Relaxed structures: Hf5Te6Se2

In Hf5Te6Se2, every Hf atom was replaced by Ti or Cr. Each began in the structure of Hf5Te6Se2, and the atoms and the lattice relaxed within its symmetry.

Hf5Te6Se2 (C2/m), relaxed in PBEsol (Quantum ESPRESSO):
{"group": "C2/m", "cell": {"a": 13.122, "b": 7.857, "c": 9.33, "beta": 133.61}, "sites": [["Hf", "2a", 0, 0, 0], ["Hf", "4h", 0, 0.2818, 0.5], ["Hf", "4i", 0.2439, 0.5, 0.9744], ["Se", "4i", 0.0352, 0.5, 0.3256], ["Te", "4i", 0.0436, 0, 0.3421], ["Te", "8j", 0.2022, 0.2657, 0.1768]]}

Ti5Te6Se2 (C2/m), held on the lattice of Hf5Te6Se2, spin-polarized, relaxed in PBEsol (Quantum ESPRESSO):
{"group": "C2/m", "cell": {"a": 13.122, "b": 7.857, "c": 9.33, "beta": 133.61}, "sites": [["Se", "4i", 0.0259, 0.5, 0.3224], ["Te", "4i", 0.0256, 0, 0.3279], ["Te", "8j", 0.2066, 0.2571, 0.174], ["Ti", "2a", 0, 0, 0], ["Ti", "4h", 0, 0.2936, 0.5], ["Ti", "4i", 0.2414, 0.5, 0.965]]}
